Relaxed crystal structures

Ti2Mn3Al (C2/m), relaxed in r2SCAN:
{"group": "C2/m", "cell": {"a": 8.248, "b": 5.093, "c": 4.998, "beta": 123.68}, "sites": [["Ti", "4i", 0.3789, 0, 0.6285], ["Mn", "2a", 0, 0, 0], ["Mn", "4e", 0.25, 0.25, 0], ["Al", "2c", 0, 0, 0.5]]}

Ti2Mn3Si (P63/mmc), relaxed in PBEsol:
{"group": "P6_3/mmc", "cell": {"a": 4.712, "c": 7.715}, "sites": [["Ti", "4f", "1/3", "2/3", 0.0655], ["Mn", "6h", 0.8258, 0.6516, 0.25], ["Si", "2a", 0, 0, 0]]}
